Relaxed point defects in MgAl2O4 (Fd-3m)

Each is one defect in a periodic cell, named by the atoms that it adds and removes. Nearby atoms may have rearranged, and its site needn't be the most stable one. Unless it was free, the lattice is the bulk crystal's, which may come from another functional.

N in place of one O atom (Al24Mg12NO47, charge +1, atomic moments summing to 1.4 μB), loosely relaxed in r2SCAN:
84
Lattice="-8.0846 -4.0423 4.0423 -4.0423 4.0423 8.0846 -4.0423 8.0846 -4.0423" pbc="T T T"
Al -4.043 6.056 -2.017
O -5.96 6.166 -1.9
O -9.984 3.907 -0.134
O -4.14 6.175 -0.108
O -5.95 7.973 -0.098
Al -2.037 2.032 -0.002
Al -8.086 4.044 0.006
Al -6.042 6.066 -0.001
O -3.935 1.91 0.122
O -6.177 4.162 0.128
O -7.985 5.961 0.152
Mg -11.255 4.92 0.849
Mg -7.067 1.012 1.016
Mg -7.08 9.088 1.008
O -3.937 0.107 1.923
O -10.22 1.912 1.902
O -2.13 1.908 1.917
O -7.984 4.181 1.932
O -6.112 5.961 1.92
Al -10.103 0.004 2.024
Al -2.035 -0.002 2.031
Al -4.036 2.018 2.032
Al -6.035 4.037 2.025
O -8.194 -0.1 2.129
O -5.957 2.134 2.138
O -12.253 3.916 2.134
O -4.142 3.927 2.136
N -10.145 6.024 2.126
Al -7.938 6.065 2.052
O -8.246 7.929 2.118
Mg -5.058 -1.012 3.045
Mg -9.101 3.024 3.03
Mg -5.012 7.094 3.044
O -8.222 -1.895 3.909
O -9.998 -0.101 3.936
O -4.159 2.13 3.944
O -5.951 3.943 3.929
O -8.191 6.183 3.924
O -9.993 7.981 3.92
Al -8.09 0.002 4.04
Al -6.068 2.042 4.034
Al -12.119 4.047 4.037
Al -4.034 4.044 4.046
O -10.2 4.179 4.146
O -11.988 5.965 4.14
Al -10.077 6.088 4.148
Al -8.077 8.096 4.06
O -6.181 8.191 4.138
O -7.98 9.997 4.139
O -6.172 0.102 4.188
O -7.974 1.913 4.159
Mg -11.113 1.012 5.062
Mg -7.066 5.053 5.06
Mg -11.124 9.104 5.06
O -11.997 4.166 5.947
O -7.953 0.104 5.967
O -6.181 1.97 5.952
O -3.927 4.158 5.959
O -10.206 5.965 5.991
O -7.981 8.195 5.952
Al -6.07 0.146 6.086
Al -8.101 2.05 6.063
Al -10.101 4.044 6.087
Al -12.125 6.068 6.079
O -9.994 2.137 6.172
O -8.198 3.948 6.176
O -14.03 6.158 6.161
O -5.963 6.186 6.166
O -12.227 7.974 6.178
Mg -9.098 -1.014 7.073
Mg -5.056 3.056 7.076
Mg -9.085 7.09 7.105
O -8.189 2.134 7.971
O -9.995 3.932 7.984
O -12.232 6.173 7.982
Al -10.098 2.022 8.093
Al -8.086 4.045 8.095
Al -14.141 6.052 8.077
O -10.209 0.11 8.195
O -12.006 1.911 8.198
O -6.172 4.159 8.203
O -10.21 1.909 10.002
Al -10.097 -0.006 10.091
Al -12.131 2.032 10.094

N in place of one O atom (Al24Mg12NO47, charge +3), loosely relaxed in r2SCAN:
84
Lattice="-8.0846 -4.0423 4.0423 -4.0423 4.0423 8.0846 -4.0423 8.0846 -4.0423" pbc="T T T"
Al -4.084 6.033 -2.029
O -6.001 6.128 -1.885
O -10.009 3.895 -0.192
Al -8.151 4.064 -0.088
O -4.155 6.173 -0.112
O -5.988 7.96 -0.084
Al -2.018 2.043 0.021
Al -6.08 6.066 -0.009
O -3.935 1.938 0.142
O -6.28 4.137 0.226
O -8.013 5.955 0.191
Mg -11.248 4.853 0.891
Mg -7.07 1.04 1.049
Mg -7.11 9.114 0.988
O -3.944 0.122 1.941
O -10.265 1.874 1.861
O -2.115 1.906 1.934
O -6.131 5.929 1.939
Al -2.066 -0.01 2.021
Al -3.999 2.02 2.043
Al -5.838 4.069 2.035
O -8.491 4.373 2.044
O -5.975 2.205 2.141
O -12.332 3.885 2.119
O -4.056 3.943 2.139
Al -7.91 6.168 2.079
O -8.28 7.949 2.101
O -8.186 -0.082 2.152
N -9.819 4.973 2.386
Mg -9.107 2.774 3.02
Mg -4.978 7.107 3.022
Mg -5.062 -1 3.052
O -10.149 4.301 3.7
O -10.025 7.95 3.844
O -9.974 -0.083 3.942
O -4.171 2.167 3.937
O -5.953 3.995 3.891
O -8.183 6.236 3.943
O -8.171 -1.899 3.958
Al -6.06 2.088 4.029
Al -12.205 4.058 3.98
Al -8.063 -0.012 4.064
Al -4.005 4.072 4.063
O -11.946 5.958 4.112
Al -8.071 8.113 4.062
O -6.181 8.179 4.113
O -8.007 9.985 4.121
O -6.148 0.128 4.206
O -7.942 1.913 4.182
Al -10.054 6.156 4.186
Mg -11.139 9.112 5.011
Mg -11.077 1.04 5.055
Mg -7.054 5.084 5.071
O -6.178 2.054 5.948
O -11.911 4.143 5.857
O -3.918 4.172 5.946
O -8.014 8.179 5.949
O -7.923 0.131 5.979
O -10.191 5.934 5.98
Al -12.136 6.068 6.042
Al -6.065 0.274 6.062
Al -8.099 2.089 6.065
O -14.014 6.134 6.131
O -12.212 7.964 6.138
Al -6.067 8.061 6.061
O -9.987 2.206 6.15
O -8.235 3.997 6.171
O -5.934 6.186 6.193
Al -10.093 4.074 6.273
Mg -9.078 -0.997 7.064
Mg -5.044 3.105 7.084
Mg -9.112 7.104 7.143
O -8.191 2.17 7.955
Al -14.157 6.037 8.045
O -12.24 6.183 7.981
Al -10.084 2.024 8.124
O -9.989 3.948 8.062
Al -8.066 4.073 8.12
O -10.186 0.124 8.188
O -11.984 1.935 8.195
O -6.183 4.17 8.206
O -10.194 1.908 10.012
Al -10.106 -0.007 10.066
Al -12.106 2.045 10.112

N in place of one O atom (Al24Mg12NO47, charge +2, atomic moments summing to 0.7 μB), loosely relaxed in r2SCAN:
84
Lattice="-8.0846 -4.0423 4.0423 -4.0423 4.0423 8.0846 -4.0423 8.0846 -4.0423" pbc="T T T"
Al -2.02 4.033 -2.016
Al -4.069 6.036 -2.007
Al -6.075 8.075 -2.006
O -5.976 6.131 -1.9
O -10.039 3.906 -0.206
Al -8.159 4.078 -0.088
O -4.168 6.143 -0.085
O -5.96 7.956 -0.085
Al -2.015 2.039 0.012
Al -6.067 6.065 -0.017
O -3.92 1.931 0.136
O -7.96 5.982 0.13
O -6.275 4.134 0.221
Mg -11.275 4.865 0.888
Mg -7.072 1.034 1.009
Mg -7.076 9.127 0.975
O -3.929 0.119 1.929
O -10.254 1.892 1.897
O -2.103 1.906 1.932
O -8.562 4.388 1.928
O -6.147 5.925 1.944
Al -3.997 2.01 2.033
Al -5.846 4.067 2.021
N -9.642 5.374 1.998
Al -7.923 6.225 2.047
O -8.18 -0.093 2.131
O -5.965 2.191 2.123
O -4.06 3.934 2.135
O -8.24 8.007 2.113
O -12.274 3.882 2.166
Mg -5.058 -1.004 3.027
Mg -9.222 2.935 3.115
Mg -5.02 7.093 3.065
O -10.025 7.889 3.825
O -8.179 -1.894 3.939
O -9.975 -0.09 3.938
O -4.171 2.159 3.927
O -5.964 3.981 3.877
O -8.178 6.206 3.937
Al -8.069 0.003 4.039
Al -6.073 2.076 4.011
O -7.964 1.927 4.147
Al -12.135 4.035 4.065
Al -4.005 4.06 4.056
O -11.954 5.943 4.124
Al -8.088 8.097 4.076
O -6.196 8.19 4.144
O -8.015 9.984 4.147
O -6.146 0.126 4.187
O -10.211 4.149 4.22
Al -10.06 6.032 4.194
Mg -11.111 9.077 5.01
Mg -11.069 1.028 5.06
Mg -7.057 5.067 5.072
O -6.179 2.034 5.936
O -3.934 4.164 5.939
O -7.917 0.12 5.955
O -12.02 4.169 5.976
O -10.218 5.974 6.021
O -8.012 8.18 5.962
Al -6.051 0.247 6.053
Al -8.096 2.076 6.064
Al -10.112 4.047 6.123
Al -12.137 6.062 6.075
O -14.027 6.154 6.144
O -12.226 7.973 6.14
O -9.978 2.146 6.184
O -8.2 3.97 6.186
O -5.94 6.184 6.182
Mg -9.058 -1.004 7.07
Mg -5.046 3.082 7.08
Mg -9.112 7.096 7.148
O -8.173 2.146 7.967
O -9.987 3.94 8.001
O -12.261 6.215 8.009
Al -10.085 2.028 8.1
Al -8.073 4.06 8.097
Al -14.165 6.05 8.064
O -10.19 0.108 8.186
O -11.997 1.915 8.192
O -6.158 4.17 8.215
O -10.204 1.91 9.995
Al -10.112 -0.008 10.061
Al -12.113 2.04 10.099

N in place of one O atom (Al52Mg26NO103, charge -1), relaxed in r2SCAN:
182
Lattice="12.1268 4.0423 0 4.0423 0 12.1268 0 -12.1268 4.0423" pbc="T T T"
Al 6.064 2.017 0.005
Mg 9.088 1.01 1.009
O 1.91 -2.123 1.91
O 9.996 -2.128 1.909
O 4.188 0.076 1.897
O 12.236 0.118 1.91
Al 2.023 -4.03 2.022
Al 8.086 -2.02 2.024
Al 6.063 0.006 2.017
Al 12.122 2.028 2.023
O 3.936 -4.142 2.131
O 6.185 -1.915 2.135
O 7.979 -0.111 2.136
O 10.204 2.125 2.133
Mg 7.076 -5.048 3.032
Mg 3.021 -0.976 3.023
Mg 11.108 -0.997 3.027
O 6.179 -8.19 3.931
O 11.998 -5.953 3.912
O 3.935 -5.94 3.931
O 2.132 -4.14 3.931
O 10.208 -4.149 3.922
O 7.979 -1.911 3.938
O 6.178 -0.111 3.938
O 12.005 2.126 3.936
Al 8.084 -8.082 4.042
Al 2.015 -6.057 4.046
Al 10.107 -6.06 4.037
Al 4.041 -4.032 4.042
Al 12.129 -4.034 4.042
Al 6.063 -2.015 4.041
Al 8.081 0.003 4.047
Al 10.098 2.024 4.043
O 4.188 -10.229 4.117
O 9.991 -7.974 4.15
O 1.897 -7.934 4.116
O 4.149 -2.121 4.149
O 12.226 -2.107 4.142
O 8.195 -6.17 4.151
O 5.955 -3.927 4.153
O 1.896 0.076 4.189
O 9.989 0.115 4.157
O 8.186 1.915 4.156
Mg 1.003 -11.121 5.046
Mg 5.06 -7.062 5.05
Mg 9.106 -3.029 5.054
Mg 5.061 1.012 5.063
Mg 13.138 1.019 5.054
O 5.953 -10.221 5.948
O 1.904 -6.171 5.946
O 12.2 -3.893 5.937
O 8.191 -7.974 5.954
O 9.997 -6.173 5.951
O 4.153 -3.931 5.955
O 5.954 -2.13 5.954
O 8.19 0.115 5.959
O 9.99 1.914 5.959
Al 3.979 -10.106 6.062
Al 2.019 -8.144 6.061
Al 10.103 -8.087 6.065
Al 8.09 -6.062 6.063
Al 6.067 -4.04 6.064
Al 4.04 -2.019 6.062
Al 12.132 -2.016 6.057
Al 10.104 0.006 6.068
N 2.115 -10.008 6.158
O 3.974 -8.151 6.192
O 11.996 -8.21 6.173
O 6.183 -5.944 6.173
O 7.981 -4.148 6.17
O 2.134 -1.917 6.183
O 10.21 -1.895 6.174
O 3.936 -0.112 6.179
O 12.016 -0.099 6.176
Mg 7.054 -9.094 7.073
Mg 3.031 -5.071 7.071
Mg 11.151 -5.064 7.061
Mg 7.075 -1.011 7.076
Al 2.018 -10.107 8.022
O 3.974 -9.974 8.015
O 2.15 -8.152 8.015
O 10.205 -8.2 7.978
O 7.983 -5.949 7.973
O 6.185 -4.147 7.973
O 3.937 -1.912 7.976
O 12.016 -1.902 7.977
O 10.215 -0.103 7.98
Al 4.043 -8.083 8.084
Al 12.126 -8.082 8.091
Al 6.069 -6.059 8.09
Al 8.097 -4.043 8.079
Al 10.111 -2.021 8.08
Al 4.043 0.002 8.083
Al 12.129 0.002 8.084
Al 14.153 2.019 8.085
O 5.972 -7.957 8.211
O 4.169 -6.153 8.208
O 12.2 -6.187 8.232
O 10.008 -3.936 8.187
O 8.201 -2.133 8.19
O 5.956 0.112 8.194
O 14.044 0.107 8.196
O 12.241 1.912 8.196
Mg 9.098 -7.071 9.099
Mg 5.054 -3.038 9.09
Mg 13.136 -3.023 9.102
Mg 9.096 1.015 9.105
O 4.167 -7.957 10.012
O 12.226 -7.983 10.016
O 5.965 -6.16 10.007
O 14.031 -6.179 9.996
O 8.201 -3.933 9.991
O 10 -2.134 9.991
O 4.15 0.11 9.99
O 12.242 0.112 9.995
O 14.042 1.913 9.996
Al 8.081 -10.099 10.111
Al 6.067 -8.075 10.112
Al 14.143 -8.08 10.106
Al 4.049 -6.059 10.109
Al 12.129 -6.068 10.107
Al 10.11 -4.045 10.102
Al 8.087 -2.022 10.101
Al 6.065 -0.002 10.106
Al 14.152 0.002 10.107
Al 12.13 2.025 10.106
O 6.178 -9.99 10.227
O 7.98 -8.189 10.228
O 10.207 -5.951 10.229
O 3.935 -4.146 10.221
O 12.014 -4.147 10.221
O 6.176 -1.919 10.204
O 14.26 -1.903 10.222
O 7.978 -0.118 10.207
O 10.228 2.135 10.21
Mg 3.031 -9.094 11.096
Mg 11.108 -9.099 11.127
Mg 7.083 -5.043 11.124
Mg 11.123 -1.015 11.109
Mg 15.16 3.036 11.116
O 7.976 -9.993 12.025
O 6.177 -8.19 12.027
O 14.26 -8.197 12.021
O 3.935 -5.945 12.024
O 12.012 -5.949 12.022
O 10.213 -4.146 12.021
O 7.978 -1.917 12.007
O 6.172 -0.127 11.997
O 14.257 -0.105 12.02
O 12.022 2.135 12.014
Al 6.063 -10.101 12.133
Al 8.083 -8.082 12.141
Al 10.104 -6.058 12.132
Al 4.043 -4.036 12.13
Al 12.126 -4.039 12.125
Al 6.065 -2.016 12.122
Al 14.151 -2.019 12.127
Al 8.09 0.003 12.128
O 4.151 -10.212 12.233
O 9.993 -7.972 12.247
O 8.194 -6.17 12.247
O 5.955 -3.924 12.237
O 14.039 -3.93 12.231
O 4.15 -2.129 12.235
O 12.239 -2.128 12.237
O 10.016 0.102 12.227
Mg 5.055 -7.068 13.144
Mg 13.135 -7.074 13.13
Mg 9.097 -3.02 13.141
O 5.952 -10.215 14.04
O 9.995 -6.17 14.044
O 12.237 -3.93 14.035
Al 4.037 -10.102 14.146
O 8.189 -7.975 14.052
Al 14.149 -4.042 14.142
O 3.925 -8.19 14.249
Al 10.103 -8.085 14.155
Al 8.081 -6.06 14.156
O 14.248 -5.951 14.247
O 12.02 -8.19 14.257
O 6.174 -5.934 14.252
Mg 7.062 -9.104 15.193

N in place of one O atom (Al52Mg26NO103, atomic moments summing to 0.7 μB), relaxed in r2SCAN:
182
Lattice="12.1268 4.0423 0 4.0423 0 12.1268 0 -12.1268 4.0423" pbc="T T T"
Mg 9.094 1.006 1.004
O 1.906 -2.125 1.91
O 9.994 -2.131 1.904
O 4.168 0.107 1.913
O 12.234 0.112 1.904
Al 2.022 -4.033 2.012
Al 8.085 -2.022 2.018
Al 6.072 -0.002 2.02
Al 12.119 2.017 2.023
O 3.935 -4.143 2.126
O 6.177 -1.912 2.13
O 7.98 -0.112 2.131
O 10.206 2.126 2.131
Mg 7.076 -5.048 3.027
Mg 3.034 -1.006 3.028
Mg 11.106 -1.002 3.022
O 6.179 -8.192 3.929
O 3.931 -5.943 3.924
O 12.002 -5.939 3.915
O 2.132 -4.139 3.923
O 10.206 -4.145 3.921
O 7.976 -1.913 3.931
O 6.178 -0.112 3.933
O 12.006 2.122 3.935
Al 8.087 -8.082 4.04
Al 10.099 -6.056 4.037
Al 2.015 -6.04 4.021
Al 4.045 -4.035 4.038
Al 12.116 -4.025 4.027
Al 6.065 -2.021 4.042
Al 8.084 -0.002 4.044
Al 10.098 2.016 4.044
O 4.169 -10.211 4.148
O 1.908 -7.937 4.11
O 12.231 -2.111 4.139
O 10 -7.972 4.151
O 8.193 -6.169 4.151
O 5.957 -3.931 4.15
O 4.154 -2.128 4.153
O 1.908 0.068 4.187
O 9.991 0.109 4.154
O 8.19 1.909 4.156
Mg 0.932 -11.13 5.035
Mg 5.067 -7.055 5.039
Mg 9.097 -3.029 5.053
Mg 5.066 0.997 5.069
Mg 13.137 1.013 5.054
O 1.912 -6.16 5.937
O 12.226 -3.906 5.928
O 5.969 -10.214 5.953
Al 2.03 -8.055 5.994
O 8.194 -7.971 5.952
O 10.003 -6.17 5.953
O 4.155 -3.933 5.951
O 5.957 -2.129 5.955
O 8.191 0.109 5.957
O 9.992 1.908 5.958
Al 4.075 -10.091 6.077
Al 10.098 -8.086 6.067
Al 8.09 -6.059 6.064
Al 6.067 -4.039 6.063
Al 4.045 -2.025 6.066
Al 12.121 -2.012 6.053
Al 10.102 0 6.066
Al 14.142 4.021 6.084
N 2.152 -9.995 6.172
O 3.965 -8.163 6.176
O 12.001 -8.208 6.184
O 6.179 -5.947 6.173
O 7.978 -4.149 6.175
O 2.134 -1.925 6.186
O 10.211 -1.906 6.173
O 3.932 -0.117 6.182
O 12.015 -0.106 6.173
Mg 7.08 -9.092 7.078
Mg 3.035 -5.052 7.068
Mg 11.147 -5.056 7.07
Mg 7.076 -1.012 7.079
O 2.12 -8.249 7.92
O 3.965 -9.992 8.004
O 10.205 -8.203 7.979
O 7.977 -5.951 7.974
O 6.175 -4.152 7.976
O 3.937 -1.915 7.981
O 12.021 -1.916 7.969
O 10.217 -0.112 7.978
Al 2.03 -10.174 8.112
Al 4.055 -8.093 8.075
Al 12.116 -8.098 8.1
Al 6.065 -6.063 8.083
Al 8.089 -4.043 8.084
Al 10.108 -2.024 8.083
Al 4.044 -0.004 8.09
Al 12.128 -0.004 8.084
Al 14.152 2.012 8.09
O 5.962 -7.971 8.198
O 4.146 -6.179 8.193
O 12.226 -6.198 8.219
O 10.003 -3.936 8.19
O 8.196 -2.132 8.197
O 5.956 0.111 8.199
O 14.039 0.103 8.194
O 12.239 1.906 8.196
Mg 9.093 -7.073 9.097
Mg 13.141 -3.053 9.073
Mg 5.058 -3.032 9.1
Mg 9.096 1.01 9.098
O 4.144 -7.975 9.989
O 12.231 -7.988 10.013
O 5.951 -6.173 9.996
O 14.038 -6.19 10.007
O 8.194 -3.931 9.995
O 9.998 -2.133 9.994
O 4.152 0.112 10
O 12.237 0.107 9.994
O 14.039 1.904 9.996
Al 8.083 -10.105 10.11
Al 6.063 -8.085 10.106
Al 4.04 -6.066 10.101
Al 12.119 -6.074 10.112
Al 10.107 -4.045 10.102
Al 8.086 -2.018 10.108
Al 6.064 0.007 10.11
Al 14.146 -0.008 10.101
Al 12.129 2.02 10.104
O 6.175 -9.995 10.223
O 7.975 -8.194 10.22
O 10.21 -5.954 10.22
O 3.931 -4.156 10.211
O 12.021 -4.158 10.209
O 6.172 -1.903 10.22
O 14.255 -1.923 10.203
O 7.973 -0.105 10.22
O 10.219 2.132 10.213
Mg 3.033 -9.1 11.116
Mg 11.108 -9.104 11.127
Mg 7.073 -5.051 11.115
Mg 11.117 -1.013 11.113
Mg 15.153 3.029 11.111
O 7.975 -9.994 12.022
O 6.171 -8.193 12.017
O 14.259 -8.204 12.028
O 3.931 -5.955 12.01
O 12.014 -5.954 12.018
O 10.216 -4.149 12.013
O 7.972 -1.904 12.02
O 6.166 -0.095 12.029
O 14.255 -0.116 12.01
O 12.023 2.133 12.014
Al 6.064 -10.104 12.131
Al 8.083 -8.082 12.129
Al 10.103 -6.061 12.127
Al 4.04 -4.042 12.121
Al 12.126 -4.042 12.12
Al 6.061 -2.013 12.129
Al 14.146 -2.026 12.12
Al 8.087 0.009 12.134
Al 10.115 2.022 12.123
O 4.152 -10.218 12.237
O 9.994 -7.973 12.239
O 8.194 -6.17 12.236
O 5.952 -3.924 12.23
O 14.037 -3.934 12.23
O 4.148 -2.128 12.235
O 12.236 -2.132 12.232
O 10.003 0.111 12.236
Mg 5.054 -7.068 13.136
Mg 13.134 -7.075 13.134
Mg 9.098 -3.026 13.133
O 5.951 -10.211 14.04
O 8.193 -7.971 14.039
O 9.996 -6.17 14.037
O 12.235 -3.931 14.03
Al 4.037 -10.1 14.141
Al 10.105 -8.083 14.147
Al 8.084 -6.057 14.144
Al 14.143 -4.041 14.139
O 3.925 -8.188 14.246
O 6.174 -5.937 14.243
O 12.019 -8.194 14.257
O 14.251 -5.951 14.251
Mg 7.076 -9.096 15.163
